Relaxed surfaces of Nb2Ga2GeSi (Pm)

Miller indices refer to the conventional cell with roughly a = 7.3 Å, b = 3.7 Å, c = 14.6 Å, beta = 104.4°. A slab's termination, or an adsorbate's site, needn't be the most stable one. Unless it was free, the lattice is the bulk crystal's, which may come from another functional.

A (001) slab (8 Ga, 4 Ge, 8 Nb and 4 Si atoms), relaxed in RPBE with the first 12 atoms held:
24
Lattice="3.7279 0 0 0 7.3796 0 0 0 27.3173" pbc="T T F"
Ga 0 0.029 6.032
Ga 0 3.713 6.033
Nb 1.864 1.871 6.598
Nb 1.864 5.561 6.661
Ga 1.864 0.058 8.704
Ga 0 1.871 8.692
Ga 1.864 3.683 8.704
Ge 0 5.56 8.699
Nb 0 3.739 10.927
Nb 0 7.378 10.929
Si 1.864 1.874 11.451
Si 1.864 5.555 11.5
Si 0 1.866 13.087
Si 0 5.566 13.106
Nb 1.864 0.033 13.633
Nb 1.864 3.709 13.671
Ga 0 0.027 15.843
Ga 1.864 1.848 15.841
Ga 1.864 5.584 15.84
Ge 0 3.717 15.859
Nb 0 1.899 17.958
Nb 0 5.536 17.956
Ge 1.864 0.027 18.532
Ge 1.864 3.718 18.626

A (001) slab with O added as an adsorbate (16 Ga, 8 Ge, 16 Nb, 1 O and 8 Si atoms), relaxed in RPBE with the first 24 atoms held:
49
Lattice="-7.4557 0 0 -3.7279 -7.3796 0 0 0 27.3173" pbc="T T F"
Ge -5.592 -3.662 6.19
Ge -1.864 -3.662 6.19
Ge -9.32 -7.353 6.287
Ge -5.592 -7.353 6.287
Nb -7.456 -5.482 6.863
Nb -3.728 -5.482 6.863
Nb -7.456 -1.844 6.864
Nb -3.728 -1.844 6.864
Ga -7.456 -7.353 8.978
Ga -3.728 -7.353 8.978
Ga -9.32 -5.531 8.978
Ga -5.592 -5.531 8.978
Ge -7.456 -3.664 8.96
Ge -3.728 -3.664 8.96
Ga -5.592 -1.795 8.979
Ga -1.864 -1.795 8.979
Nb -9.32 -7.347 11.191
Nb -5.592 -7.347 11.191
Nb -5.592 -3.669 11.151
Nb -1.864 -3.669 11.151
Si -7.456 -5.513 11.715
Si -3.728 -5.513 11.715
Si -7.456 -1.813 11.694
Si -3.728 -1.813 11.694
Si -5.592 -1.823 13.326
Si -1.864 -1.823 13.326
Si -9.317 -5.506 13.375
Si -5.594 -5.506 13.375
Nb -7.456 -7.378 13.87
Nb -3.728 -7.376 13.873
Nb -7.456 -3.642 13.871
Nb -3.728 -3.643 13.875
Ga -9.32 -7.325 16.097
Ga -5.592 -7.325 16.097
Ga -7.456 -5.51 16.103
Ga -3.728 -5.51 16.075
Ga -9.32 -3.695 16.097
Ga -5.591 -3.695 16.097
Ge -7.456 -1.824 16.086
Ge -3.728 -1.817 16.086
Nb -5.592 -1.821 18.119
Nb -1.864 -1.821 18.119
Nb -9.388 -5.51 18.247
Nb -5.523 -5.51 18.247
Ga -7.456 -7.326 18.754
Ga -7.456 -3.695 18.752
Ga -3.728 -3.473 18.985
Ga -7.456 -0.169 18.987
O -3.728 -5.511 19.46

A (001) slab with O added as an adsorbate (16 Ga, 8 Ge, 16 Nb, 1 O and 8 Si atoms), relaxed in RPBE with the first 24 atoms held:
49
Lattice="-7.4557 0 0 -3.7279 -7.3796 0 0 0 27.3173" pbc="T T F"
Ge -5.592 -3.662 6.19
Ge -1.864 -3.662 6.19
Ge -9.32 -7.353 6.287
Ge -5.592 -7.353 6.287
Nb -7.456 -5.482 6.863
Nb -3.728 -5.482 6.863
Nb -7.456 -1.844 6.864
Nb -3.728 -1.844 6.864
Ga -7.456 -7.353 8.978
Ga -3.728 -7.353 8.978
Ga -9.32 -5.531 8.978
Ga -5.592 -5.531 8.978
Ge -7.456 -3.664 8.96
Ge -3.728 -3.664 8.96
Ga -5.592 -1.795 8.979
Ga -1.864 -1.795 8.979
Nb -9.32 -7.347 11.191
Nb -5.592 -7.347 11.191
Nb -5.592 -3.669 11.151
Nb -1.864 -3.669 11.151
Si -7.456 -5.513 11.715
Si -3.728 -5.513 11.715
Si -7.456 -1.813 11.694
Si -3.728 -1.813 11.694
Si -5.592 -1.823 13.333
Si -1.864 -1.821 13.333
Si -9.32 -5.506 13.375
Si -5.592 -5.506 13.392
Nb -11.176 -7.371 13.858
Nb -7.464 -7.371 13.858
Nb -7.464 -3.648 13.861
Nb -3.72 -3.648 13.861
Ga -9.32 -7.296 16.09
Ga -5.592 -7.336 16.096
Ga -7.439 -5.504 16.112
Ga -3.745 -5.504 16.112
Ga -9.32 -3.709 16.095
Ga -5.592 -3.671 16.095
Ge -7.458 -1.815 16.077
Ge -3.726 -1.815 16.077
Nb -5.592 -1.796 18.099
Nb -1.864 -1.826 18.103
Nb -5.592 -5.501 18.183
Nb -9.32 -5.5 18.802
Ga -7.408 -3.612 18.785
Ga -3.775 -3.612 18.785
Ga -3.682 -0.011 18.785
Ga -0.046 -0.011 18.785
O -9.32 -5.505 20.536

A (001) slab with O added as an adsorbate (16 Ga, 8 Ge, 16 Nb, 1 O and 8 Si atoms), relaxed in RPBE with the first 24 atoms held:
49
Lattice="-7.4557 0 0 -3.7279 -7.3796 0 0 0 27.3173" pbc="T T F"
Ge -5.592 -3.662 6.19
Ge -1.864 -3.662 6.19
Ge -9.32 -7.353 6.287
Ge -5.592 -7.353 6.287
Nb -7.456 -5.482 6.863
Nb -3.728 -5.482 6.863
Nb -7.456 -1.844 6.864
Nb -3.728 -1.844 6.864
Ga -7.456 -7.353 8.978
Ga -3.728 -7.353 8.978
Ga -9.32 -5.531 8.978
Ga -5.592 -5.531 8.978
Ge -7.456 -3.664 8.96
Ge -3.728 -3.664 8.96
Ga -5.592 -1.795 8.979
Ga -1.864 -1.795 8.979
Nb -9.32 -7.347 11.191
Nb -5.592 -7.347 11.191
Nb -5.592 -3.669 11.151
Nb -1.864 -3.669 11.151
Si -7.456 -5.513 11.715
Si -3.728 -5.513 11.715
Si -7.456 -1.813 11.694
Si -3.728 -1.813 11.694
Si -5.591 -1.822 13.333
Si -1.864 -1.822 13.319
Si -9.319 -5.505 13.386
Si -5.592 -5.505 13.373
Nb -7.455 -7.376 13.868
Nb -3.727 -7.376 13.869
Nb -7.453 -3.641 13.862
Nb -3.729 -3.641 13.861
Ga -9.319 -7.318 16.104
Ga -5.592 -7.322 16.062
Ga -7.454 -5.507 16.113
Ga -3.728 -5.508 16.112
Ga -9.319 -3.694 16.068
Ga -5.592 -3.704 16.074
Ge -7.455 -1.825 16.096
Ge -3.728 -1.826 16.096
Nb -5.592 -1.866 18.119
Nb -9.32 -5.456 18.174
Nb -5.59 -5.541 18.232
Nb -1.863 -1.781 18.166
Ga -7.453 -3.664 18.782
Ga -3.729 -3.663 18.784
Ga -11.04 -7.352 18.876
Ga -7.601 -7.352 18.882
O -5.606 -7.369 19.466
